Relaxed structures from a DFT study of a Ga dangling bond (backed by three As) near the interface of HfO2 on GaAs(110)

They can include metastable forms and reference structures, such as a clean host or a free molecule. Learned potentials proposed many of the starting structures, and made any amorphous part.

A reaction's end (As48Ga48H5Hf39O78, net moment 1 μB), relaxed in r2SCAN:
218
Lattice="11.3358 0 0 0 12.0234 0 -0.0142 0.5917 27.5038" pbc="T T T"
As 7.12 0.122 0.011
Ga 8.242 2.29 0.128
As 1.175 0.117 0.293
As 6.895 4.372 0.285
Ga 2.684 2.167 0.369
As 1.135 4.14 0.417
Ga 8.722 10.364 0.494
Ga 8.478 6.18 0.613
As 7.317 8.339 0.647
Ga 2.621 10.173 0.563
As 1.26 8.105 0.713
Ga 2.564 6.045 0.797
Ga 5.834 0.204 2.18
As 9.799 2.199 2.226
As 4.266 2.146 2.33
Ga 11.322 0.244 2.414
Ga 5.64 4.189 2.402
As 4.283 10.265 2.356
Ga 11.241 4.137 2.513
As 4.28 6.21 2.486
Ga 5.66 8.253 2.486
As 9.891 6.181 2.578
As 9.95 10.254 2.58
Ga 11.242 8.206 2.709
As 7.046 0.189 4.347
Ga 8.482 2.174 4.318
As 1.421 0.23 4.42
Ga 2.913 2.175 4.405
As 1.452 4.169 4.411
As 7.047 4.165 4.42
Ga 2.854 10.256 4.398
Ga 2.844 6.201 4.491
Ga 8.425 6.185 4.518
As 7.053 8.217 4.495
Ga 8.46 10.232 4.506
As 1.458 8.221 4.559
As 9.909 2.195 6.341
Ga 0.004 0.204 6.447
Ga 5.666 0.19 6.376
Ga 0.011 4.188 6.399
Ga 5.662 4.181 6.449
As 4.23 10.226 6.433
As 4.251 2.183 6.46
As 4.262 6.195 6.49
As 9.915 6.194 6.462
Ga -0.003 8.208 6.528
Ga 5.644 8.223 6.486
As 9.924 10.215 6.482
Ga 8.501 2.194 8.359
As 1.44 4.199 8.386
As 7.077 4.191 8.45
Ga 2.816 10.226 8.45
As 7.1 12.197 8.365
As 1.391 0.194 8.487
Ga 2.829 2.177 8.466
Ga 2.849 6.202 8.5
Ga 8.496 6.199 8.463
As 1.429 8.196 8.512
As 7.082 8.216 8.473
Ga 8.53 10.201 8.502
As 9.962 2.212 10.337
Ga 5.663 12.2 10.344
Ga 0.05 4.207 10.373
Ga 5.62 4.186 10.443
As 4.228 2.165 10.48
As 4.252 6.217 10.522
As 9.919 6.183 10.456
Ga 0.041 8.153 10.534
Ga 5.638 8.245 10.459
As 4.189 10.227 10.468
As 9.984 10.171 10.512
Ga 0.009 12.219 10.544
As 7.266 12.191 12.211
Ga 8.485 2.283 12.255
As 1.514 4.177 12.335
As 7.021 4.201 12.439
Ga 8.377 6.222 12.364
As 7.016 8.238 12.462
Ga 8.562 10.13 12.503
Ga 2.732 10.219 12.497
Ga 2.905 2.14 12.586
As 1.45 8.123 12.569
As 1.359 12.24 12.639
Ga 2.964 6.15 12.651
Ga 5.665 12.111 13.939
As 10.007 2.334 14.205
Ga 11.315 4.492 14.153
As 9.669 6.244 14.409
Ga 11.177 8.197 14.418
As 4.148 10.236 14.415
Ga 5.69 4.168 14.528
Ga 5.64 8.254 14.516
As 4.335 2.074 14.576
Ga 11.124 12.228 14.63
As 9.79 10.194 14.684
As 4.29 6.19 14.755
H 8.954 2.394 15.29
O 1.15 5.04 15.437
O 6.489 11.682 15.596
H 6.59 8.48 15.734
O 7.032 4.135 15.952
O 0.413 8.017 16.313
O 0.094 0.726 16.514
Hf 4.383 11.93 16.624
Hf 8.34 5.623 16.734
Hf 1.577 6.253 16.82
O 8.675 7.899 17.216
O 9.084 3.829 17.302
Hf 10.255 9.07 17.331
O 6.542 6.311 17.43
Hf 7.254 11.624 17.379
O 3.097 1.192 17.477
O 5.872 1.205 17.466
O 2.747 10.754 17.484
Hf 10.407 2.338 17.645
Hf 6.943 2.875 17.611
O 3.249 7.494 17.636
O 8.545 1.321 17.678
O 2.907 4.921 17.702
O 5.391 10.52 17.788
O 8.999 10.668 17.813
O 5.111 3.788 17.858
Hf 4.652 5.952 18.011
O 0.257 5.54 18.056
Hf 1.309 12.194 18.061
O 1.098 2.471 18.206
Hf 3.223 3.027 18.38
Hf 3.718 9.299 18.482
O 8.73 5.956 18.746
O 0.085 10.423 18.678
Hf 7.437 7.578 18.934
O 10.824 0.94 19.133
O 10.644 7.943 19.055
O 5.297 7.776 19.236
O 7.269 11.802 19.486
Hf 10.561 5.938 19.645
Hf 9.342 11.696 19.607
O 7.187 3.227 19.651
O 10.439 3.468 19.68
O 2.168 9.067 19.866
O 7.721 9.287 19.879
O 1.946 0.673 19.988
O 4.358 2.143 20.038
O 4.948 5.243 19.972
O 2.271 3.757 20.051
O 4.209 10.373 20.224
Hf 0.741 2.414 20.443
Hf 0.18 9.154 20.375
Hf 6.29 10.48 20.633
O 7.271 6.832 20.835
Hf 8.799 3.397 20.937
Hf 5.556 3.455 20.942
O 8.951 1.254 20.979
O 0.687 6.388 21.047
O 10.151 10.601 21.089
Hf 3.509 0.583 21.24
O 9.431 5.287 21.236
Hf 5.279 6.796 21.271
O 3.306 7.067 21.452
Hf 2.277 5.168 21.56
O 5.445 12.107 21.599
O 10.056 8.03 21.685
Hf 3.139 9.162 21.747
O 5.307 8.828 21.883
O 0.187 1.28 22.091
O 0.915 3.695 22.123
O 7.241 4.345 22.12
O 4.134 4.291 22.222
O 1.155 8.916 22.238
O 7.542 10.843 22.329
O 2.901 1.877 22.57
Hf 8.201 6.26 22.589
O 3.076 11.06 22.581
O 5.963 2.321 22.683
Hf 9.207 9.572 22.737
Hf 9.69 0.896 22.87
O 9.341 2.991 22.861
Hf 0.215 7.241 23.07
O 5.894 6.502 23.187
O 1.806 5.885 23.393
O 7.757 8.265 23.35
Hf 6.283 12.268 23.391
O 10.018 6.034 23.631
Hf 0.983 2.405 23.758
O 10.033 11.138 23.802
Hf 4.252 3.048 23.918
Hf 5.819 8.647 23.921
O 3.548 8.812 23.943
O 7.927 1.138 24.048
Hf 7.619 3.186 24.014
O 10.268 8.593 24.173
O 5.562 10.604 24.317
O 4.608 0.959 24.43
O 7.833 5.319 24.495
O 10.739 1.442 24.613
Hf 3.439 11.379 24.569
O 1.743 12.431 24.682
O 4.028 5.043 24.769
O 2.486 3.172 24.875
O 0.227 4.19 24.881
O 5.928 3.511 25.017
Hf 5.839 5.677 25.201
O 0.88 7.258 25.174
Hf 2.06 5.23 25.295
O 0.962 9.862 25.322
Hf 9.865 5.075 25.398
Hf 11.313 11.659 25.401
O 5.689 7.612 25.569
Hf 2.551 8.521 25.659
O 8.847 3.375 25.797
Hf 10.726 8.566 26.084
O 3.404 10.284 26.317
O 3.107 6.751 26.434
O 9.714 6.797 26.56
O 10.005 10.417 26.595
H 6.41 8.942 26.95
H 4.608 12.564 26.943
H 3.934 0.88 26.975

A reaction's end (As48Ga48H5Hf39O78, net moment 1 μB), relaxed in r2SCAN:
218
Lattice="11.3358 0 0 0 12.0234 0 -0.0142 0.5917 27.5038" pbc="T T T"
As 1.498 0.091 0.149
Ga 8.198 2.274 0.082
As 6.899 4.379 0.28
Ga 2.929 2.192 0.486
As 1.319 4.058 0.453
Ga 8.712 10.371 0.472
Ga 8.514 6.161 0.626
Ga 2.739 10.04 0.594
As 1.293 8.056 0.715
As 7.356 8.317 0.651
Ga 2.645 6.027 0.799
Ga 5.878 0.178 2.2
As 9.836 2.186 2.168
Ga 0.063 0.257 2.39
Ga 5.701 4.187 2.427
As 4.357 10.224 2.397
As 4.354 2.126 2.463
Ga 11.317 4.1 2.476
As 4.341 6.207 2.504
Ga 5.74 8.226 2.518
As 10.009 10.265 2.53
As 9.957 6.146 2.567
Ga 11.276 8.196 2.698
Ga 8.549 2.148 4.301
As 1.466 0.214 4.421
As 7.108 0.167 4.352
As 7.117 4.149 4.429
As 1.484 4.157 4.417
Ga 2.895 10.232 4.411
Ga 2.941 2.167 4.465
Ga 2.88 6.189 4.49
Ga 8.503 6.157 4.521
As 7.143 8.198 4.507
Ga 8.539 10.228 4.497
As 1.487 8.208 4.557
As 9.953 2.182 6.339
Ga 5.713 0.173 6.378
Ga 0.053 4.176 6.408
Ga 5.709 4.17 6.45
As 4.276 10.21 6.437
Ga 0.044 0.191 6.453
As 4.299 2.169 6.487
As 4.304 6.185 6.486
As 9.965 6.181 6.477
Ga 0.042 8.194 6.537
Ga 5.699 8.209 6.481
As 9.973 10.202 6.487
Ga 8.534 2.184 8.357
As 1.48 4.189 8.392
As 7.135 12.186 8.371
As 1.43 0.183 8.491
Ga 2.866 2.166 8.482
As 7.111 4.181 8.454
Ga 2.89 6.193 8.502
Ga 8.529 6.189 8.468
As 1.469 8.185 8.518
As 7.115 8.205 8.478
Ga 2.856 10.215 8.454
Ga 8.563 10.19 8.501
As 9.99 2.205 10.337
Ga 0.078 4.201 10.373
Ga 5.646 4.179 10.446
Ga 5.692 12.193 10.35
As 4.257 2.156 10.492
As 4.278 6.21 10.528
As 9.946 6.175 10.46
Ga 0.067 8.145 10.536
Ga 5.664 8.237 10.461
As 4.217 10.22 10.475
As 10.01 10.163 10.51
Ga 0.036 12.21 10.544
As 7.284 12.188 12.22
Ga 8.507 2.279 12.256
As 1.534 4.173 12.337
As 7.042 4.194 12.441
Ga 8.395 6.217 12.365
As 7.037 8.234 12.462
Ga 8.58 10.127 12.499
Ga 2.745 10.211 12.498
Ga 2.918 2.133 12.589
As 1.464 8.116 12.574
As 1.374 12.234 12.642
Ga 2.981 6.147 12.659
Ga 5.669 12.106 13.941
As 10.027 2.338 14.206
Ga -0.007 4.499 14.151
As 9.674 6.24 14.415
Ga 11.179 8.196 14.419
As 4.157 10.23 14.415
Ga 5.695 4.165 14.523
Ga 5.657 8.253 14.515
As 4.343 2.07 14.575
Ga 11.129 12.226 14.633
As 9.796 10.193 14.679
As 4.309 6.19 14.756
H 8.973 2.399 15.292
O 1.169 5.066 15.421
O 6.48 11.677 15.599
H 6.607 8.485 15.731
O 7.021 4.135 15.95
O 0.398 8.025 16.317
O 0.077 0.72 16.516
Hf 4.361 11.929 16.629
Hf 8.322 5.628 16.738
Hf 1.552 6.261 16.832
O 8.655 7.9 17.213
O 9.059 3.831 17.307
Hf 10.234 9.071 17.332
O 6.52 6.312 17.426
Hf 7.229 11.623 17.386
O 3.072 1.194 17.473
O 5.846 1.203 17.465
O 2.724 10.754 17.485
Hf 10.381 2.34 17.643
Hf 6.915 2.876 17.61
O 3.217 7.501 17.634
O 8.522 1.322 17.676
O 2.879 4.927 17.709
O 5.082 3.789 17.842
O 5.365 10.522 17.796
O 8.975 10.666 17.809
O 0.212 5.534 18.038
Hf 4.626 5.954 18.003
Hf 1.289 12.195 18.067
O 1.074 2.471 18.204
Hf 3.201 3.027 18.382
Hf 3.687 9.3 18.497
O 8.701 5.962 18.747
O 0.058 10.428 18.68
Hf 7.405 7.585 18.931
O 10.798 0.946 19.131
O 10.626 7.944 19.052
O 5.264 7.78 19.226
O 7.247 11.803 19.487
O 7.144 3.231 19.646
Hf 10.533 5.937 19.639
Hf 9.318 11.699 19.6
O 10.408 3.472 19.671
O 2.142 9.081 19.877
O 7.686 9.29 19.883
O 1.915 0.67 19.999
O 4.319 2.142 20.037
O 2.24 3.766 20.045
O 4.918 5.242 19.963
O 4.174 10.396 20.238
Hf 0.712 2.419 20.434
Hf 0.156 9.158 20.376
Hf 6.259 10.491 20.64
O 7.231 6.831 20.824
Hf 8.761 3.403 20.92
Hf 5.509 3.454 20.947
O 8.903 1.26 20.964
O 0.652 6.403 21.039
O 10.113 10.602 21.084
O 9.397 5.291 21.228
Hf 3.471 0.565 21.266
Hf 5.235 6.8 21.264
O 3.268 7.074 21.429
Hf 2.248 5.176 21.55
O 5.426 12.132 21.596
O 10.027 8.037 21.682
Hf 3.116 9.186 21.777
O 5.29 8.834 21.865
O 0.118 1.295 22.072
O 0.874 3.701 22.108
O 7.199 4.345 22.106
O 4.096 4.305 22.219
O 1.124 8.93 22.246
O 7.5 10.843 22.347
O 2.882 1.888 22.571
Hf 8.159 6.266 22.573
O 5.906 2.332 22.701
Hf 9.169 9.568 22.73
O 3.102 11.063 22.651
O 9.294 2.999 22.849
Hf 9.624 0.907 22.855
Hf 0.186 7.249 23.059
O 5.853 6.508 23.181
O 7.727 8.261 23.339
O 1.753 5.883 23.378
Hf 6.219 12.269 23.404
O 9.974 6.06 23.617
Hf 0.912 2.403 23.737
O 9.996 11.145 23.779
Hf 4.199 3.066 23.939
O 3.549 8.677 23.892
Hf 5.78 8.665 23.913
O 7.871 1.141 24.04
Hf 7.56 3.19 23.991
O 10.25 8.614 24.183
O 5.48 10.614 24.319
O 4.592 1.007 24.506
O 7.788 5.331 24.476
O 1.609 12.433 24.482
O 10.659 1.458 24.617
Hf 3.381 11.487 24.706
O 2.401 3.196 24.84
O 3.977 5.052 24.754
O 0.156 4.225 24.91
O 5.894 3.552 25.01
Hf 5.79 5.696 25.182
O 0.871 7.267 25.167
Hf 2.009 5.233 25.285
O 0.997 9.882 25.327
Hf 11.272 11.658 25.332
Hf 9.786 5.094 25.371
O 5.686 7.634 25.567
Hf 2.579 8.497 25.616
O 8.787 3.373 25.773
Hf 10.751 8.573 26.08
O 3.485 10.189 26.329
O 3.114 6.742 26.423
H 2.843 0.575 26.511
O 9.744 6.787 26.567
O 10.024 10.433 26.593
H 3.956 2.872 26.83
H 6.428 8.877 26.969
As 7.045 0.698 27.496

A reaction's end (As48Ga48H5Hf39O78, net moment 1 μB), relaxed in r2SCAN:
218
Lattice="11.3358 0 0 0 12.0234 0 -0.0142 0.5917 27.5038" pbc="T T T"
As 7.105 0.102 0.009
Ga 8.228 2.279 0.124
As 1.187 0.128 0.285
As 6.888 4.366 0.285
Ga 2.618 2.207 0.41
As 1.077 4.179 0.417
Ga 8.726 10.356 0.497
Ga 8.471 6.178 0.611
As 7.311 8.335 0.649
Ga 2.636 10.196 0.561
As 1.265 8.13 0.716
Ga 2.547 6.056 0.803
Ga 5.81 0.217 2.175
As 9.789 2.194 2.222
As 4.237 2.16 2.349
Ga 11.325 0.246 2.409
Ga 5.627 4.191 2.404
As 4.279 10.27 2.363
Ga 11.214 4.145 2.524
As 4.268 6.213 2.487
Ga 5.652 8.254 2.486
As 9.875 6.193 2.583
As 9.951 10.256 2.584
Ga 11.239 8.21 2.711
As 7.033 0.194 4.34
Ga 8.474 2.174 4.316
As 1.413 0.233 4.423
Ga 2.9 2.181 4.419
As 1.437 4.173 4.414
As 7.041 4.169 4.419
Ga 2.844 10.26 4.403
Ga 2.835 6.201 4.495
Ga 8.412 6.194 4.522
As 7.041 8.225 4.498
Ga 8.451 10.238 4.504
As 1.452 8.222 4.562
As 9.9 2.198 6.34
Ga 5.659 0.193 6.373
Ga 11.331 0.206 6.448
Ga 0 4.193 6.402
Ga 5.657 4.183 6.449
As 4.222 10.23 6.435
As 4.244 2.186 6.466
As 4.255 6.197 6.492
As 9.905 6.199 6.464
Ga 5.634 8.227 6.489
Ga 11.323 8.211 6.53
As 9.914 10.218 6.482
Ga 8.494 2.196 8.359
As 1.433 4.201 8.387
As 7.093 12.199 8.363
As 1.383 0.196 8.488
Ga 2.822 2.179 8.47
As 7.071 4.193 8.451
Ga 2.842 6.204 8.501
Ga 8.489 6.202 8.466
As 1.422 8.198 8.512
As 7.074 8.219 8.474
Ga 2.808 10.229 8.451
Ga 8.523 10.203 8.503
As 9.956 2.214 10.337
Ga 5.657 12.202 10.342
Ga 0.044 4.209 10.374
Ga 5.614 4.188 10.443
As 4.222 2.166 10.482
As 4.246 6.219 10.522
As 9.914 6.185 10.457
Ga 0.036 8.155 10.535
Ga 5.632 8.247 10.46
As 4.183 10.229 10.469
As 9.978 10.172 10.512
Ga 0.003 12.22 10.545
As 7.262 12.192 12.208
Ga 8.48 2.284 12.255
As 1.509 4.177 12.336
As 7.017 4.202 12.439
Ga 8.372 6.223 12.364
As 7.011 8.239 12.463
Ga 8.558 10.131 12.504
Ga 2.728 10.22 12.497
Ga 2.901 2.141 12.588
As 1.447 8.124 12.569
As 1.355 12.242 12.639
Ga 2.959 6.15 12.651
Ga 5.663 12.112 13.936
As 10.002 2.334 14.205
Ga 11.31 4.492 14.155
As 9.666 6.245 14.408
Ga 11.175 8.198 14.417
As 4.146 10.238 14.414
Ga 5.689 4.169 14.53
Ga 5.636 8.254 14.516
As 4.334 2.075 14.575
Ga 11.121 12.228 14.629
As 9.787 10.194 14.685
As 4.286 6.19 14.755
H 8.948 2.392 15.289
O 1.146 5.037 15.439
O 6.492 11.686 15.591
H 6.587 8.48 15.735
O 7.033 4.136 15.951
O 0.415 8.016 16.312
O 0.096 0.728 16.512
Hf 4.385 11.933 16.62
Hf 8.343 5.623 16.735
Hf 1.581 6.253 16.818
O 8.678 7.896 17.217
O 9.086 3.828 17.301
Hf 10.257 9.069 17.331
O 6.546 6.309 17.431
Hf 7.255 11.622 17.375
O 3.099 1.194 17.473
O 5.875 1.204 17.464
O 2.749 10.756 17.483
Hf 10.41 2.338 17.643
Hf 6.945 2.874 17.611
O 3.255 7.494 17.634
O 8.549 1.319 17.68
O 2.91 4.921 17.701
O 5.394 10.518 17.777
O 9 10.665 17.811
O 5.114 3.788 17.855
Hf 4.656 5.95 18.012
O 0.263 5.544 18.059
Hf 1.312 12.196 18.058
O 1.1 2.473 18.203
Hf 3.227 3.028 18.379
Hf 3.724 9.3 18.475
O 8.735 5.953 18.748
O 0.087 10.425 18.675
Hf 7.442 7.574 18.936
O 10.828 0.941 19.131
O 10.648 7.945 19.056
O 5.302 7.771 19.238
O 7.269 11.798 19.483
O 7.189 3.228 19.65
Hf 10.567 5.941 19.647
Hf 9.344 11.698 19.602
O 10.443 3.47 19.678
O 2.171 9.068 19.861
O 7.727 9.283 19.882
O 1.951 0.676 19.983
O 4.365 2.144 20.033
O 4.95 5.24 19.973
O 2.277 3.756 20.052
O 4.222 10.364 20.216
Hf 0.745 2.414 20.441
Hf 0.184 9.157 20.374
Hf 6.297 10.477 20.635
O 7.276 6.829 20.838
Hf 8.804 3.398 20.932
Hf 5.561 3.453 20.945
O 8.953 1.254 20.973
O 0.693 6.385 21.05
O 10.154 10.604 21.087
Hf 3.513 0.588 21.234
O 9.438 5.287 21.239
Hf 5.284 6.793 21.271
O 3.31 7.064 21.456
Hf 2.281 5.165 21.564
O 5.445 12.1 21.601
O 10.062 8.029 21.686
Hf 3.143 9.16 21.737
O 5.309 8.824 21.886
O 0.191 1.279 22.088
O 0.919 3.693 22.123
O 7.247 4.341 22.121
O 4.14 4.291 22.226
O 1.159 8.915 22.233
O 7.55 10.846 22.329
O 2.909 1.878 22.567
Hf 8.211 6.26 22.592
O 3.066 11.059 22.555
O 5.961 2.314 22.683
Hf 9.212 9.572 22.736
Hf 9.694 0.894 22.863
O 9.35 2.989 22.854
Hf 0.224 7.243 23.073
O 5.9 6.5 23.187
O 1.811 5.882 23.399
O 7.763 8.265 23.353
Hf 6.284 12.267 23.392
O 10.029 6.036 23.637
Hf 0.986 2.403 23.758
O 10.04 11.138 23.798
Hf 4.255 3.045 23.919
Hf 5.823 8.646 23.92
O 7.932 1.138 24.044
Hf 7.634 3.186 24.01
O 3.543 8.839 23.953
O 10.278 8.598 24.172
O 5.567 10.599 24.307
O 4.601 0.942 24.438
O 7.845 5.322 24.496
Hf 3.43 11.362 24.544
O 10.739 1.443 24.61
O 1.741 12.43 24.666
O 4.031 5.041 24.779
O 2.489 3.17 24.874
O 0.231 4.189 24.884
O 5.941 3.524 24.994
Hf 5.845 5.677 25.198
O 0.893 7.269 25.176
Hf 2.063 5.229 25.302
O 0.976 9.869 25.323
Hf 9.872 5.076 25.407
Hf 11.315 11.661 25.395
O 5.679 7.612 25.567
Hf 2.561 8.534 25.679
O 8.849 3.375 25.798
Hf 10.732 8.567 26.083
O 3.42 10.32 26.32
O 3.103 6.753 26.444
O 9.71 6.808 26.56
O 10.01 10.417 26.592
H 5.058 1.774 26.732
H 4.423 2.185 26.854
H 6.406 8.944 26.95

A reaction's end (As48Ga48H5Hf39O78, net moment 1 μB), relaxed in r2SCAN:
218
Lattice="11.3358 0 0 0 12.0234 0 -0.0142 0.5917 27.5038" pbc="T T T"
As 7.041 0.124 0.006
Ga 8.204 2.28 0.108
As 1.15 0.223 0.302
As 6.893 4.381 0.288
As 1.263 4.147 0.441
Ga 2.776 2.167 0.45
Ga 2.835 10.299 0.482
Ga 8.692 10.39 0.484
Ga 8.49 6.18 0.624
As 1.339 8.217 0.688
As 7.326 8.337 0.655
Ga 2.605 6.117 0.793
Ga 5.831 0.19 2.21
As 9.806 2.202 2.208
As 4.275 2.13 2.414
Ga 5.646 4.182 2.411
As 4.325 10.239 2.422
Ga -0.002 0.248 2.458
Ga 11.284 4.123 2.479
As 4.31 6.219 2.497
Ga 5.707 8.239 2.523
As 9.945 6.181 2.556
As 9.959 10.262 2.558
Ga 11.285 8.225 2.661
Ga 8.508 2.178 4.323
As 7.077 0.192 4.356
As 1.459 4.171 4.415
As 7.077 4.173 4.416
Ga 2.86 10.241 4.428
As 1.437 0.225 4.45
Ga 2.915 2.18 4.452
Ga 2.858 6.201 4.488
Ga 8.478 6.18 4.508
As 7.106 8.212 4.514
Ga 8.494 10.24 4.511
As 1.46 8.217 4.552
As 9.928 2.197 6.35
Ga 5.689 0.188 6.381
Ga 0.03 4.189 6.407
Ga 5.686 4.186 6.448
As 4.254 10.223 6.446
Ga 0.017 0.203 6.469
As 4.275 2.184 6.479
As 4.278 6.197 6.489
As 9.936 6.19 6.471
Ga 0.012 8.204 6.531
Ga 5.67 8.219 6.49
As 9.944 10.213 6.492
Ga 8.514 2.195 8.364
As 1.46 4.199 8.392
As 7.115 12.196 8.373
As 1.411 0.193 8.5
Ga 2.848 2.178 8.479
As 7.09 4.191 8.454
Ga 2.868 6.202 8.504
Ga 8.509 6.198 8.467
As 1.446 8.195 8.513
As 7.096 8.214 8.483
Ga 2.834 10.223 8.46
Ga 8.543 10.199 8.507
As 9.975 2.212 10.342
Ga 0.063 4.208 10.375
Ga 5.631 4.187 10.447
Ga 5.676 12.199 10.35
As 4.242 2.164 10.49
As 4.263 6.217 10.529
As 9.932 6.182 10.459
Ga 0.053 8.152 10.535
Ga 5.649 8.243 10.467
As 4.202 10.226 10.478
As 9.996 10.17 10.515
Ga 0.021 12.218 10.551
As 7.276 12.192 12.217
Ga 8.495 2.284 12.259
As 1.523 4.176 12.338
As 7.031 4.2 12.441
Ga 8.386 6.221 12.366
As 7.026 8.237 12.467
Ga 8.57 10.13 12.504
Ga 2.738 10.216 12.502
Ga 2.91 2.138 12.59
As 1.457 8.12 12.572
As 1.367 12.239 12.645
Ga 2.972 6.15 12.658
Ga 5.667 12.109 13.94
As 10.016 2.336 14.209
Ga 11.322 4.495 14.155
As 9.673 6.242 14.413
Ga 11.179 8.197 14.419
As 4.154 10.233 14.417
Ga 5.694 4.165 14.528
Ga 5.649 8.253 14.52
As 4.339 2.072 14.576
Ga 11.126 12.227 14.631
As 9.793 10.193 14.684
As 4.3 6.188 14.759
H 8.962 2.394 15.295
O 1.164 5.051 15.428
O 6.487 11.683 15.597
H 6.596 8.485 15.739
O 7.028 4.13 15.952
O 0.408 8.02 16.315
O 0.086 0.723 16.515
Hf 4.373 11.932 16.624
Hf 8.332 5.621 16.734
Hf 1.567 6.256 16.826
O 8.666 7.899 17.212
O 9.07 3.827 17.307
Hf 10.246 9.069 17.33
O 6.533 6.306 17.427
Hf 7.241 11.62 17.382
O 3.086 1.194 17.476
O 5.859 1.202 17.468
O 2.736 10.755 17.481
Hf 10.394 2.337 17.643
Hf 6.928 2.873 17.615
O 3.236 7.497 17.629
O 8.534 1.318 17.681
O 2.891 4.924 17.712
O 5.095 3.786 17.846
O 5.379 10.519 17.785
O 8.986 10.664 17.812
O 0.234 5.535 18.045
Hf 4.64 5.95 18.006
Hf 1.299 12.195 18.062
O 1.086 2.471 18.205
Hf 3.213 3.027 18.384
Hf 3.706 9.3 18.48
O 8.719 5.959 18.743
O 0.073 10.425 18.676
Hf 7.424 7.58 18.927
O 10.813 0.941 19.132
O 10.635 7.943 19.053
O 5.283 7.77 19.225
O 7.256 11.801 19.487
Hf 10.549 5.936 19.641
Hf 9.33 11.698 19.603
O 7.161 3.226 19.653
O 10.424 3.469 19.676
O 2.156 9.069 19.861
O 7.702 9.286 19.883
O 1.931 0.671 19.992
O 4.341 2.139 20.043
O 4.931 5.231 19.972
O 2.257 3.753 20.054
O 4.195 10.385 20.225
Hf 0.724 2.413 20.438
Hf 0.17 9.157 20.373
Hf 6.279 10.486 20.642
O 7.255 6.824 20.821
Hf 8.781 3.399 20.928
O 8.934 1.257 20.969
Hf 5.533 3.451 20.96
O 0.669 6.388 21.043
O 10.138 10.606 21.088
Hf 3.494 0.575 21.244
O 9.412 5.288 21.23
Hf 5.265 6.794 21.258
O 3.29 7.061 21.422
Hf 2.267 5.169 21.557
O 5.433 12.114 21.609
O 10.046 8.038 21.682
Hf 3.131 9.157 21.745
O 5.305 8.826 21.858
O 0.166 1.279 22.087
O 0.894 3.696 22.115
O 7.222 4.339 22.117
O 4.111 4.282 22.235
O 1.144 8.917 22.236
O 7.542 10.862 22.333
O 2.901 1.855 22.59
Hf 8.179 6.262 22.579
O 3.076 11.051 22.605
O 5.939 2.319 22.705
Hf 9.194 9.573 22.737
Hf 9.664 0.892 22.859
O 9.325 2.989 22.852
Hf 0.195 7.245 23.063
O 5.875 6.499 23.178
O 7.74 8.266 23.327
O 1.783 5.894 23.384
Hf 6.264 12.274 23.402
O 9.994 6.046 23.62
Hf 0.939 2.418 23.749
O 10.03 11.14 23.797
Hf 5.796 8.643 23.907
O 3.555 8.709 23.882
Hf 4.23 3.051 23.954
Hf 7.603 3.186 24.009
O 7.914 1.138 24.052
O 10.249 8.6 24.184
O 5.526 10.601 24.28
O 4.615 0.98 24.507
O 7.816 5.327 24.486
O 10.704 1.447 24.608
Hf 3.421 11.429 24.583
O 1.717 12.464 24.694
O 2.428 3.216 24.827
O 4.009 5.046 24.781
O 0.182 4.215 24.897
O 5.925 3.533 25.016
Hf 5.822 5.684 25.2
O 0.859 7.261 25.17
Hf 2.031 5.242 25.289
O 0.963 9.879 25.296
Hf 9.821 5.096 25.389
Hf 11.293 11.667 25.388
O 5.709 7.621 25.565
Hf 2.551 8.505 25.598
O 8.819 3.379 25.791
Hf 10.737 8.583 26.089
O 3.464 10.216 26.232
O 3.111 6.768 26.416
O 9.727 6.803 26.569
O 10.01 10.44 26.601
H 3.826 2.79 26.811
H 6.395 8.909 26.975
H 3.48 12.371 27.449
